Relaxed structures: CsLiZnO2

In CsLiZnO2, every O atom was replaced by S or Se. Each began in the structure of CsLiZnO2, and the atoms and the lattice relaxed within its symmetry.

CsLiZnO2 (I-4m2), relaxed in PBEsol (Quantum ESPRESSO):
{"group": "I-4m2", "cell": {"a": 3.546, "c": 11.76}, "sites": [["Cs", "2a", 0, 0, 0], ["Li", "2c", 0, 0.5, 0.25], ["O", "4e", 0, 0, 0.3281], ["Zn", "2d", 0, 0.5, 0.75]]}

CsLiZnO2 (I-4m2), relaxed in PBEsol+U (VASP):
{"group": "I-4m2", "cell": {"a": 3.521, "c": 11.737}, "sites": [["Cs", "2a", 0, 0, 0], ["Li", "2c", 0, 0.5, 0.25], ["O", "4e", 0, 0, 0.3253], ["Zn", "2d", 0, 0.5, 0.75]]}

CsLiZnO2 (I-4m2), relaxed in LDA (SIESTA):
{"group": "I-4m2", "cell": {"a": 3.495, "c": 11.57}, "sites": [["Cs", "2a", 0, 0, 0], ["Li", "2c", 0, 0.5, 0.25], ["O", "4e", 0, 0, 0.3297], ["Zn", "2d", 0, 0.5, 0.75]]}

CsLiZnS2 (I-4m2), relaxed in PBEsol (Quantum ESPRESSO):
{"group": "I-4m2", "cell": {"a": 3.994, "c": 13.855}, "sites": [["Cs", "2a", 0, 0, 0], ["Li", "2c", 0, 0.5, 0.25], ["S", "4e", 0, 0, 0.3443], ["Zn", "2d", 0, 0.5, 0.75]]}

CsLiZnS2 (I-4m2), relaxed in PBEsol+U (VASP):
{"group": "I-4m2", "cell": {"a": 3.987, "c": 13.877}, "sites": [["Cs", "2a", 0, 0, 0], ["Li", "2c", 0, 0.5, 0.25], ["S", "4e", 0, 0, 0.3428], ["Zn", "2d", 0, 0.5, 0.75]]}

CsLiZnS2 (I-4m2), relaxed in LDA (SIESTA):
{"group": "I-4m2", "cell": {"a": 3.96, "c": 13.503}, "sites": [["Cs", "2a", 0, 0, 0], ["Li", "2c", 0, 0.5, 0.25], ["S", "4e", 0, 0, 0.3472], ["Zn", "2d", 0, 0.5, 0.75]]}

CsLiZnSe2 (I-4m2), relaxed in PBEsol (Quantum ESPRESSO):
{"group": "I-4m2", "cell": {"a": 4.152, "c": 14.39}, "sites": [["Cs", "2a", 0, 0, 0], ["Li", "2c", 0, 0.5, 0.25], ["Se", "4e", 0, 0, 0.3483], ["Zn", "2d", 0, 0.5, 0.75]]}

CsLiZnSe2 (I-4m2), relaxed in PBEsol+U (VASP):
{"group": "I-4m2", "cell": {"a": 4.15, "c": 14.428}, "sites": [["Cs", "2a", 0, 0, 0], ["Li", "2c", 0, 0.5, 0.25], ["Se", "4e", 0, 0, 0.3469], ["Zn", "2d", 0, 0.5, 0.75]]}

CsLiZnSe2 (I-4m2), relaxed in LDA (SIESTA):
{"group": "I-4m2", "cell": {"a": 4.122, "c": 14.0}, "sites": [["Cs", "2a", 0, 0, 0], ["Li", "2c", 0, 0.5, 0.25], ["Se", "4e", 0, 0, 0.3514], ["Zn", "2d", 0, 0.5, 0.75]]}
